Relaxed structures: Imma SiB3(010) on I-42d CuGaSe2(101)

2 cells of SiB3(010) on 3 of CuGaSe2(101), with [101] along [1-3-1]; the film is strained by +0.5% and −0.2% in the plane and +0.0% along its normal. The learned potential PET-MAD placed the film on the substrate, for up to three pairs of terminations. DFT then relaxed up to 6 Å on each side of the interface, with the rest of the substrate held and the rest of the film rigid, and the same atoms of each slab alone.

The interface (192 B, 30 Cu, 30 Ga, 60 Se and 64 Si atoms), relaxed in r2SCAN+rVV10:
376
Lattice="8.3915 6.1885 0 -8.3915 6.1885 0 0 0 64" pbc="T T F"
Se -6.977 5.305 7.071
Se -1.382 5.305 7.071
Se 4.212 5.305 7.071
Se 1.314 2.914 8.082
Se -1.483 9.103 8.082
Se 4.111 9.103 8.082
Ga -5.987 7.027 8.26
Ga -0.393 7.027 8.26
Ga 5.201 7.027 8.26
Ga -2.809 4.657 8.856
Ga 2.785 4.657 8.856
Ga -0.012 10.845 8.856
Se -4.11 6.612 9.635
Se 1.484 6.612 9.635
Se 7.079 6.612 9.635
Cu 0.112 2.336 10.076
Cu -2.685 8.524 10.076
Cu 2.91 8.524 10.076
Se -1.396 4.105 10.773
Se 4.198 4.105 10.773
Se 1.401 10.294 10.773
Cu -5.627 5.978 11.389
Cu -0.032 5.978 11.389
Cu 5.562 5.978 11.389
Se 1.394 1.666 12.007
Se -1.404 7.855 12.007
Se 4.191 7.855 12.007
Ga -2.797 3.527 12.648
Ga 2.797 3.527 12.648
Ga 0 9.715 12.648
Se -4.217 5.39 13.272
Se 1.377 5.39 13.272
Se 6.971 5.39 13.272
Ga 0 1.065 13.895
Ga -2.797 7.253 13.895
Ga 2.797 7.253 13.895
Se -1.399 2.938 14.539
Se -4.196 9.126 14.539
Se 1.399 9.126 14.539
Cu -5.594 4.791 15.143
Cu 0 4.791 15.143
Cu 5.594 4.791 15.143
Se -6.971 6.654 15.767
Se -1.377 6.654 15.767
Se 4.217 6.654 15.767
Cu -2.797 2.329 16.39
Cu 2.797 2.329 16.39
Cu 0 8.518 16.39
Se -4.196 4.183 16.995
Se 1.399 4.183 16.995
Se -1.399 10.371 16.995
Ga -2.797 6.055 17.638
Ga 2.797 6.055 17.638
Ga 0 12.244 17.638
Se -1.42 1.73 18.262
Se -4.217 7.919 18.262
Se 1.377 7.919 18.262
Ga 0 3.593 18.886
Ga -2.797 9.782 18.886
Ga 2.797 9.782 18.886
Se -6.993 5.466 19.529
Se -1.399 5.466 19.529
Se 4.196 5.466 19.529
Cu -5.594 7.32 20.133
Cu 0 7.32 20.133
Cu 5.594 7.32 20.133
Se 1.42 2.994 20.757
Se -1.377 9.183 20.757
Se 4.217 9.183 20.757
Cu -2.797 4.858 21.381
Cu 2.797 4.858 21.381
Cu 0 11.046 21.381
Se -4.196 6.711 21.985
Se 1.399 6.711 21.985
Se 6.993 6.711 21.985
Ga 0 2.396 22.628
Ga -2.797 8.584 22.628
Ga 2.797 8.584 22.628
Se -1.42 4.259 23.252
Se 4.174 4.259 23.252
Se 1.377 10.447 23.252
Ga -5.594 6.122 23.876
Ga 0 6.122 23.876
Ga 5.594 6.122 23.876
Se 1.399 1.806 24.519
Se -1.399 7.995 24.519
Se 4.196 7.995 24.519
Cu -2.797 3.66 25.123
Cu 2.797 3.66 25.123
Cu 0 9.848 25.123
Se -4.174 5.523 25.747
Se 1.42 5.523 25.747
Se 7.014 5.523 25.747
Cu 2.685 7.486 26.332
Cu -0.03 1.232 26.353
Cu -2.781 7.36 26.415
Se -1.422 3.08 26.933
Se -4.249 9.204 26.899
Se 1.357 9.306 27.087
Ga 5.524 4.876 27.578
Ga -0.106 4.987 27.551
Ga -5.531 4.871 27.684
Se 4.154 6.771 28.088
Se -1.133 7.056 28.138
Se -7.07 6.734 28.232
Ga 2.56 2.535 28.675
Ga -2.302 1.975 29.051
Cu -2.975 6.336 29.294
Se -3.876 4.207 29.511
Se 1.152 4.317 29.539
Ga 0.437 8.739 29.452
Se -1.483 10.561 29.517
Cu 7.898 6.498 29.755
Cu 2.976 5.862 29.953
Se -4.175 8.202 30.311
Cu 1.974 8.909 31.329
Cu -2.717 10.057 31.48
Si 3.578 7.177 31.744
Se -0.624 1.322 31.84
Cu -0.535 4.068 31.755
Si -4.84 4.357 31.757
Se -0.636 6.728 31.788
Si 3.455 4.727 31.967
Si -4.761 6.712 31.975
Si 5.663 7.165 32.902
Si 0.803 10.211 32.948
Si 1.473 4.031 32.993
Si -2.672 7.067 32.975
B -3.563 4.069 33.403
B 4.889 4.097 33.404
B -6.05 7.111 33.434
B 2.364 7.087 33.436
B 0.551 0.976 33.51
B -1.76 4.057 33.53
B 0.533 7.02 33.504
B -1.582 10.256 33.464
B 1.388 8.512 33.913
B -2.621 8.829 33.911
B 1.491 2.346 33.993
B -2.701 2.635 33.966
B 5.8 5.488 33.995
B -6.993 5.695 33.972
B -2.662 5.457 34.072
B 1.48 5.68 34.071
B -4.187 3.087 34.813
B 4.267 5.031 34.834
B -5.46 6.139 34.843
B -5.421 8.082 34.825
B 2.922 8.118 34.8
B -4.131 9.251 34.781
B 0.015 0.026 34.939
B 0.032 1.922 34.917
B -1.238 3.07 34.897
B -4.175 4.988 34.859
B 2.973 6.192 34.877
B -0.004 8.027 34.89
B -1.219 9.235 34.888
B -1.202 11.21 34.939
B -1.227 4.97 34.959
B 0.028 6.13 34.965
B 1.473 8.54 35.729
B -2.7 8.81 35.737
B 1.525 2.358 35.772
B -2.734 2.615 35.751
B -2.722 5.405 35.833
B 5.707 5.421 35.801
B -6.903 5.748 35.792
B 1.526 5.749 35.84
B 4.753 4.018 36.241
B 0.59 0.966 36.319
B -3.666 4.014 36.27
B -1.804 4.003 36.323
B -5.941 7.133 36.27
B 0.58 7.133 36.32
B 2.442 7.169 36.273
B -1.771 10.207 36.295
Si 1.54 4.054 36.827
Si -2.72 7.114 36.812
Si 5.672 7.109 36.813
Si 1.491 10.24 36.798
Si -0.459 1.333 38.014
Si -4.635 3.643 38.014
Si -0.753 3.638 38.012
Si 3.756 3.643 38.014
Si -4.963 7.529 38.011
Si -0.459 7.521 38.014
Si 3.429 7.529 38.011
Si -0.753 9.826 38.012
Si 1.494 4.058 39.204
Si -2.704 7.111 39.206
Si 5.688 7.111 39.206
Si 1.494 10.246 39.204
B 0.563 0.972 39.735
B -3.621 4.022 39.731
B -1.772 4.01 39.735
B 4.771 4.022 39.731
B -5.98 7.149 39.731
B 2.411 7.149 39.731
B 0.563 7.161 39.735
B -1.772 10.198 39.735
B -2.69 5.416 40.213
B 5.702 5.416 40.213
B -6.91 5.755 40.211
B 1.481 5.755 40.211
B 1.498 2.364 40.282
B -2.706 2.617 40.281
B 1.498 8.553 40.282
B -2.705 8.806 40.281
B -4.17 4.999 41.121
B -1.231 4.996 41.13
B 4.221 4.999 41.121
B -8.368 6.171 41.13
B -5.433 6.165 41.121
B 0.023 6.171 41.13
B 2.958 6.165 41.121
B -1.231 11.184 41.13
B 0.026 1.905 41.175
B -4.172 3.078 41.165
B -1.238 3.072 41.175
B -5.426 8.09 41.166
B 0.026 8.093 41.175
B 2.965 8.09 41.166
B -4.172 9.266 41.165
B -1.238 9.26 41.175
B -2.697 5.456 42.014
B 5.695 5.456 42.014
B -6.905 5.712 42.014
B 1.486 5.712 42.014
B 1.508 2.321 42.083
B -2.717 2.66 42.083
B 1.508 8.509 42.083
B -2.717 8.849 42.083
B 0.577 0.929 42.567
B -3.634 4.066 42.562
B -1.786 4.052 42.565
B 4.758 4.066 42.562
B -5.968 7.101 42.56
B 0.577 7.117 42.567
B 2.423 7.101 42.56
B -1.786 10.241 42.565
Si 1.489 4.018 43.087
Si -2.7 7.152 43.086
Si 5.692 7.152 43.086
Si 1.489 10.206 43.087
Si -0.439 0.549 44.285
Si -4.654 4.427 44.285
Si -0.767 4.435 44.282
Si 3.737 4.427 44.285
Si -4.948 6.732 44.284
Si -0.439 6.737 44.285
Si 3.443 6.732 44.284
Si -0.767 10.623 44.282
Si 1.492 4.016 45.477
Si -2.701 7.152 45.476
Si 5.69 7.152 45.476
Si 1.492 10.205 45.477
B 0.575 0.928 46.003
B -3.633 4.066 46.006
B -1.784 4.055 46.002
B 4.759 4.066 46.006
B -5.968 7.104 46.007
B 0.575 7.116 46.003
B 2.424 7.104 46.007
B -1.784 10.243 46.002
B 1.506 2.322 46.485
B -2.715 2.661 46.482
B 1.506 8.51 46.485
B -2.714 8.849 46.482
B -2.698 5.458 46.554
B 5.694 5.458 46.554
B -6.901 5.712 46.552
B 1.49 5.712 46.552
B 0.025 1.905 47.392
B -4.173 3.077 47.402
B -1.238 3.071 47.393
B -4.17 4.999 47.446
B -1.231 4.996 47.437
B 4.222 4.999 47.446
B -8.368 6.172 47.437
B -5.434 6.166 47.446
B 0.023 6.172 47.437
B 2.958 6.166 47.446
B -5.427 8.09 47.401
B 0.025 8.093 47.392
B 2.964 8.09 47.401
B -4.173 9.266 47.402
B -1.238 9.26 47.393
B -1.231 11.184 47.437
B 1.499 2.361 48.285
B -2.709 2.618 48.285
B 1.499 8.55 48.285
B -2.709 8.806 48.285
B -2.688 5.415 48.354
B 5.703 5.415 48.354
B -6.913 5.755 48.354
B 1.478 5.755 48.354
B 0.562 0.972 48.833
B -3.619 4.023 48.838
B -1.772 4.007 48.831
B 4.772 4.023 48.838
B -5.982 7.146 48.836
B 2.409 7.146 48.836
B 0.562 7.16 48.833
B -1.772 10.195 48.831
Si 1.496 4.058 49.357
Si -2.707 7.112 49.358
Si 5.685 7.112 49.358
Si 1.496 10.246 49.357
Si -0.459 1.333 50.556
Si -4.635 3.643 50.556
Si -0.753 3.638 50.555
Si 3.756 3.643 50.556
Si -4.963 7.529 50.553
Si -0.459 7.521 50.556
Si 3.429 7.529 50.553
Si -0.753 9.826 50.555
Si 1.497 4.053 51.732
Si -2.708 7.109 51.734
Si 5.683 7.109 51.734
Si 1.497 10.241 51.732
B 0.595 0.975 52.266
B -3.637 3.999 52.28
B -1.8 4.006 52.267
B 4.754 3.999 52.28
B -5.961 7.16 52.27
B 0.595 7.163 52.266
B 2.43 7.16 52.27
B -1.8 10.195 52.267
B -2.721 5.414 52.73
B 5.67 5.414 52.73
B -6.885 5.749 52.727
B 1.507 5.749 52.727
B 1.512 2.373 52.817
B -2.709 2.604 52.822
B 1.512 8.561 52.817
B -2.709 8.792 52.822
B -1.236 5.011 53.625
B 0.025 6.163 53.609
B -1.236 11.2 53.625
B 0.025 12.352 53.609
B 0.027 1.914 53.69
B -1.23 3.075 53.689
B -4.178 5.002 53.666
B 4.213 5.002 53.666
B -5.416 6.172 53.658
B 2.975 6.172 53.658
B -5.416 8.077 53.725
B 0.027 8.102 53.69
B 2.975 8.077 53.725
B -4.169 9.248 53.735
B 4.222 9.248 53.735
B -1.23 9.263 53.689
B -2.697 5.49 54.529
B 5.695 5.49 54.529
B -6.899 5.671 54.528
B 1.492 5.671 54.528
B 1.486 2.338 54.633
B -2.67 2.638 54.637
B 1.486 8.526 54.633
B -2.67 8.826 54.637
B -6.122 7.083 54.947
B 2.269 7.083 54.947
B -3.503 4.073 54.974
B 4.888 4.073 54.974
B 0.539 0.9 55.111
B -1.77 4.085 55.108
B 0.539 7.088 55.111
B -1.77 10.273 55.108
Si 1.429 4.019 55.64
Si -2.285 7.137 55.598
Si 6.106 7.137 55.598
Si 1.429 10.207 55.64
Si -0.494 4.66 56.602
Si -0.494 10.849 56.602
Si -0.5 0.773 56.993
Si -0.5 6.961 56.993

The strained slab of Imma SiB3(010) alone (192 B and 64 Si atoms), relaxed in r2SCAN+rVV10:
256
Lattice="8.3915 6.1885 0 -8.3915 6.1885 0 0 0 38.4" pbc="T T F"
Si -5.004 7.026 6.296
Si 3.387 7.026 6.295
Si -5.216 4.776 7
Si 3.173 4.778 7.004
Si 1.013 4.059 7.616
Si 1.017 10.247 7.616
Si -3.26 7.154 7.794
Si 5.129 7.156 7.795
B -3.668 4.128 8.234
B 4.723 4.128 8.233
B -5.957 7.149 8.207
B 2.435 7.15 8.207
B -1.803 4.104 8.285
B -1.804 10.293 8.285
B 0.729 0.948 8.496
B 0.729 7.136 8.496
B 1.447 2.426 8.724
B -2.755 2.683 8.687
B 1.447 8.615 8.725
B -2.755 8.871 8.685
B -2.705 5.51 8.79
B 5.687 5.511 8.79
B -6.904 5.676 8.806
B 1.487 5.675 8.806
B -4.195 3.127 9.644
B -1.279 3.092 9.629
B 4.197 3.127 9.643
B -5.462 8.153 9.639
B 2.929 8.153 9.64
B -1.279 9.281 9.628
B -0.022 1.926 9.67
B -4.174 5.046 9.706
B -1.256 5.027 9.694
B 4.217 5.046 9.706
B -5.445 6.209 9.712
B -0.004 6.178 9.719
B 2.947 6.208 9.712
B -0.022 8.115 9.671
B -1.257 11.216 9.694
B -0.004 12.367 9.719
B 1.454 2.404 10.54
B -2.733 2.651 10.529
B 1.454 8.592 10.541
B -2.733 8.84 10.528
B -2.705 5.454 10.613
B 5.686 5.454 10.613
B -6.912 5.778 10.622
B 1.479 5.778 10.622
B 0.54 0.988 11.105
B -1.795 4.041 11.083
B -3.639 4.054 11.084
B 4.753 4.054 11.083
B -6.003 7.197 11.079
B 0.54 7.176 11.105
B 2.388 7.197 11.079
B -1.794 10.229 11.083
Si 1.469 4.088 11.619
Si -2.72 7.15 11.606
Si 5.672 7.15 11.607
Si 1.469 10.277 11.619
Si -0.489 1.369 12.809
Si -4.665 3.68 12.809
Si -0.783 3.674 12.807
Si 3.726 3.68 12.809
Si -4.993 7.566 12.806
Si -0.489 7.558 12.809
Si 3.399 7.566 12.806
Si -0.783 9.863 12.807
Si 1.464 4.094 13.999
Si -2.734 7.147 14.001
Si 5.658 7.147 14.001
Si 1.464 10.283 13.999
B 0.533 1.009 14.53
B -1.802 4.046 14.531
B -3.651 4.059 14.527
B 4.741 4.059 14.527
B -6.01 7.186 14.526
B 0.533 7.197 14.53
B 2.381 7.186 14.526
B -1.802 10.235 14.531
B -2.72 5.453 15.009
B 5.672 5.453 15.009
B -6.94 5.792 15.006
B 1.451 5.792 15.006
B 1.468 2.401 15.078
B -2.736 2.654 15.076
B 1.468 8.589 15.078
B -2.736 8.843 15.076
B -0.007 0.02 15.925
B -4.201 5.036 15.916
B -1.261 5.033 15.925
B 4.191 5.036 15.916
B -5.463 6.202 15.916
B -0.007 6.208 15.925
B 2.928 6.202 15.916
B -1.261 11.221 15.925
B -0.004 1.942 15.97
B -4.202 3.114 15.96
B -1.268 3.108 15.97
B 4.189 3.114 15.96
B -5.457 8.127 15.961
B -0.004 8.13 15.97
B 2.935 8.127 15.961
B -1.268 9.297 15.97
B -2.727 5.492 16.809
B 5.665 5.492 16.809
B -6.935 5.749 16.809
B 1.456 5.749 16.809
B 1.478 2.358 16.878
B -2.747 2.697 16.878
B 1.477 8.546 16.878
B -2.747 8.886 16.878
B 0.546 0.966 17.362
B -3.664 4.103 17.357
B -1.817 4.089 17.36
B 4.728 4.103 17.357
B -5.998 7.138 17.355
B 2.393 7.138 17.355
B 0.547 7.154 17.362
B -1.817 10.277 17.36
Si 1.459 4.055 17.882
Si -2.73 7.189 17.881
Si 5.662 7.189 17.881
Si 1.459 10.243 17.882
Si -0.47 0.586 19.08
Si -4.684 4.463 19.08
Si -0.797 4.472 19.077
Si 3.707 4.463 19.08
Si -4.979 6.769 19.079
Si -0.47 6.774 19.08
Si 3.413 6.769 19.079
Si -0.797 10.66 19.077
Si 1.462 4.053 20.273
Si -2.731 7.189 20.271
Si 5.66 7.189 20.271
Si 1.462 10.242 20.273
B 0.545 0.964 20.798
B -3.663 4.103 20.802
B -1.815 4.092 20.797
B 4.728 4.103 20.802
B -5.998 7.141 20.802
B 2.394 7.141 20.802
B 0.545 7.153 20.798
B -1.815 10.28 20.797
B 1.476 2.359 21.28
B -2.745 2.697 21.277
B -2.728 5.495 21.349
B 5.664 5.495 21.349
B -6.931 5.748 21.347
B 1.46 5.748 21.347
B 1.476 8.547 21.28
B -2.745 8.886 21.277
B -0.007 0.02 22.232
B -0.005 1.941 22.187
B -4.203 3.114 22.197
B -1.268 3.108 22.188
B 4.189 3.114 22.197
B -4.2 5.036 22.241
B -1.261 5.032 22.233
B 4.191 5.036 22.241
B -5.464 6.203 22.241
B -0.007 6.209 22.232
B 2.928 6.203 22.241
B -5.457 8.127 22.196
B -0.005 8.13 22.187
B 2.934 8.127 22.196
B -1.268 9.296 22.188
B -1.261 11.221 22.233
B 1.469 2.398 23.081
B -2.739 2.655 23.081
B -2.718 5.452 23.149
B 5.673 5.452 23.149
B -6.943 5.791 23.149
B 1.448 5.791 23.149
B 1.469 8.587 23.081
B -2.739 8.843 23.081
B 0.532 1.009 23.628
B -1.802 4.043 23.627
B -3.649 4.06 23.633
B 4.742 4.06 23.633
B -6.012 7.183 23.631
B 0.532 7.197 23.628
B 2.379 7.183 23.631
B -1.802 10.232 23.627
Si 1.466 4.095 24.152
Si -2.737 7.149 24.153
Si 5.654 7.149 24.153
Si 1.466 10.283 24.152
Si -4.993 7.566 25.349
Si 3.399 7.566 25.349
Si -0.489 1.369 25.352
Si -4.665 3.68 25.351
Si -0.783 3.674 25.35
Si 3.726 3.68 25.351
Si -0.489 7.558 25.352
Si -0.783 9.863 25.35
Si 1.467 4.09 26.527
Si -2.738 7.146 26.529
Si 5.653 7.146 26.529
Si 1.467 10.278 26.527
B 0.565 1.012 27.061
B -3.667 4.036 27.075
B -1.83 4.043 27.063
B 4.724 4.036 27.075
B -5.991 7.197 27.065
B 0.565 7.2 27.061
B 2.4 7.197 27.065
B -1.83 10.231 27.063
B -2.751 5.451 27.525
B 5.64 5.451 27.525
B -6.915 5.785 27.522
B 1.477 5.785 27.522
B 1.482 2.409 27.612
B -2.739 2.641 27.617
B 1.482 8.598 27.612
B -2.739 8.829 27.617
B -0.006 0.011 28.405
B -1.266 5.048 28.42
B -0.006 6.2 28.405
B -1.266 11.236 28.42
B -0.003 1.95 28.486
B -4.199 3.096 28.53
B -1.26 3.111 28.485
B 4.192 3.096 28.53
B -4.208 5.038 28.461
B 4.183 5.038 28.461
B -5.446 6.209 28.454
B 2.945 6.209 28.454
B -5.446 8.114 28.52
B -0.003 8.139 28.486
B 2.945 8.114 28.52
B -1.26 9.3 28.485
B -2.727 5.527 29.324
B 5.665 5.527 29.324
B -6.929 5.708 29.324
B 1.462 5.708 29.324
B 1.456 2.375 29.428
B -2.7 2.675 29.432
B 1.456 8.563 29.428
B -2.7 8.863 29.432
B -6.152 7.12 29.742
B 2.239 7.12 29.742
B -3.533 4.11 29.769
B 4.858 4.11 29.769
B 0.508 0.936 29.906
B -1.8 4.122 29.903
B 0.509 7.125 29.906
B -1.8 10.31 29.903
Si 1.399 4.056 30.435
Si -2.315 7.174 30.393
Si 6.076 7.174 30.393
Si 1.399 10.244 30.435
Si -0.525 4.697 31.397
Si -0.524 10.886 31.397
Si -0.53 0.81 31.788
Si -0.53 6.998 31.788
